Relaxed surfaces of Pb4Sn2Ta2O13 (C2221)

Miller indices refer to the conventional cell with roughly a = 10.7 Å, b = 10.7 Å, c = 10.6 Å. A slab's termination, or an adsorbate's site, needn't be the most stable one. Unless it was free, the lattice is the bulk crystal's, which may come from another functional.

A (111) slab (52 O, 16 Pb, 8 Sn and 8 Ta atoms), relaxed in r2SCAN with the first 34 atoms held:
84
Lattice="7.5256 0 0 -0.0271 13.0319 0 0 0 27.1137" pbc="T T F"
O 0.344 2.371 11.348
O 7.12 9.008 11.309
O 5.617 11.417 11.307
O 1.79 11.986 11.572
O 5.709 5.388 11.688
Pb 3.689 0.128 12.298
Pb 7.468 0.07 12.292
Pb 1.712 9.781 12.305
Sn 1.877 3.248 12.399
Ta 5.637 9.786 12.387
Pb 5.771 3.222 12.452
Pb 0.058 6.44 12.5
Pb 3.837 6.464 12.552
O 0.33 4.153 13.434
O 5.622 8.062 13.438
O 1.903 1.495 13.509
O 3.333 4.173 13.52
O 7.126 10.557 13.48
O 4.276 10.556 13.594
O 4.211 6.227 14.977
O 7.182 6.315 14.983
O 5.609 3.757 15.065
O 1.916 10.281 15.053
O 3.239 12.735 15.119
O 0.379 12.834 15.111
Pb 1.754 7.64 15.419
Pb 5.814 1 15.508
Ta 1.888 1.078 15.486
Ta 3.786 4.343 15.462
Sn 0.013 4.351 15.47
Sn 5.649 7.598 15.461
Sn -0.013 10.861 15.477
Ta 3.74 10.851 15.472
O 3.25 2.473 15.809
O 4.369 1.764 7.477
O 4.15 10.537 8.736
O 1.816 1.596 8.788
O 0.405 4.186 8.803
O 5.542 8.15 8.823
O 7.086 10.666 8.761
O 3.196 4.111 8.874
Ta 3.736 2.127 9.068
Pb 1.705 12.088 9.069
Pb 5.713 5.279 9.197
O 3.148 6.873 9.156
O 0.407 6.784 9.288
Sn 7.417 8.75 9.335
Sn 0.016 2.242 9.387
Ta 1.865 5.383 9.362
Ta 3.79 8.758 9.363
O 1.87 9.265 9.433
Sn 5.558 11.881 9.358
O 7.086 0.237 9.481
O 4.139 0.211 9.733
O 5.632 2.882 9.655
O 3.283 2.344 11.226
O 1.841 5.033 11.167
O 4.194 8.959 11.157
O 0.412 2.352 15.738
O 4.2 8.984 15.818
O 5.592 11.524 15.83
O 1.905 4.993 15.932
O 7.21 8.862 15.893
O 4.377 4.699 17.214
O 1.883 0.719 17.441
O 3.285 10.997 17.363
O 0.328 11.152 17.445
O 7.154 4.369 17.49
O 5.456 7.196 17.453
O 1.927 7.661 17.618
O 5.793 0.959 17.757
Pb 1.807 5.425 18.421
Ta 5.85 5.578 18.387
Pb 3.624 8.98 18.539
Pb 0.062 8.725 18.63
Pb 0.185 1.827 18.702
Pb 3.745 1.753 18.655
Pb 5.909 11.82 18.671
Sn 1.867 11.856 18.676
O 7.445 6.405 19.185
O 1.851 10.002 19.494
O 3.446 12.827 19.483
O 0.263 12.815 19.555
O 4.889 5.226 19.831

A (110) slab (52 O, 16 Pb, 8 Sn and 8 Ta atoms), relaxed in r2SCAN with the first 35 atoms held:
84
Lattice="7.5256 0 0 0 10.6394 0 0 0 29.9477" pbc="T T F"
Pb 5.787 3.943 11.68
O 0.379 2.736 12.047
O 7.126 10.574 12.031
O 4.276 0 12.125
O 3.239 2.66 12.112
O 1.882 4.702 13.44
O 5.622 8.513 13.438
O 1.916 0.618 13.474
Ta 3.74 1.326 13.488
Sn 7.513 1.337 13.486
O 5.594 2.126 13.467
O 5.709 5.32 13.553
Pb 0.058 6.647 13.609
Pb 3.837 6.697 13.637
O 7.195 0 15.034
O 4.192 0.065 14.976
O 3.314 2.584 14.972
O 0.344 2.66 15.018
Pb 1.754 9.312 15.299
Sn 1.877 3.983 15.369
Pb 5.771 3.993 15.427
Sn 5.649 9.303 15.357
O 0.33 5.32 15.692
O 7.182 7.98 15.708
O 3.333 5.385 15.751
O 4.211 7.904 15.754
Pb 7.468 1.327 17.118
Pb 3.689 1.377 17.089
O 1.817 0 17.173
Ta 3.786 6.645 17.238
Sn 0.013 6.657 17.24
O 1.903 3.193 17.288
O 5.609 5.938 17.252
O 1.932 7.446 17.26
O 5.644 10.021 17.286
Pb 5.627 5.881 7.217
O 1.821 2.27 7.304
O 4.001 10.324 7.324
O 7.18 10.327 7.301
Pb 1.758 9.022 7.48
O 6.956 7.717 7.995
Sn 5.591 9.278 7.952
Sn 1.864 4.059 8.083
O 0.274 5.185 8.143
O 4.277 7.703 8.065
O 3.409 5.231 8.168
Pb 0.052 1.347 8.712
Pb 3.599 1.249 8.823
O 1.756 10.564 9.315
O 1.903 7.392 9.496
O 5.581 5.871 9.56
Ta 3.723 6.644 9.724
Sn 7.519 6.61 9.688
O 1.86 3.21 9.846
O 5.549 10.108 9.771
O 3.197 5.355 11.044
O 4.297 7.956 10.991
O 7.124 8.117 11.01
O 0.369 5.295 11.188
Pb 1.657 9.489 11.335
Ta 1.848 3.935 11.649
Ta 5.651 9.375 11.582
O 3.347 5.275 18.551
O 0.374 5.261 18.686
O 4.224 7.933 18.686
O 7.119 7.948 18.754
Pb 5.739 4.131 19.055
Pb 1.815 9.313 19.085
Ta 5.582 9.303 19.196
Ta 1.892 4.112 19.27
O 7.173 10.55 19.395
O 3.314 2.78 19.839
O 0.424 2.878 19.792
O 4.186 10.503 19.769
O 5.583 5.564 20.665
Sn 0.039 1.245 20.789
O 2.067 5.062 20.832
Pb 3.758 6.731 20.935
Pb 7.349 6.884 20.872
O 5.746 8.529 20.921
O 1.858 0.527 20.951
Ta 3.748 1.425 21.092
O 5.735 1.631 21.319
O 3.364 1.898 22.718
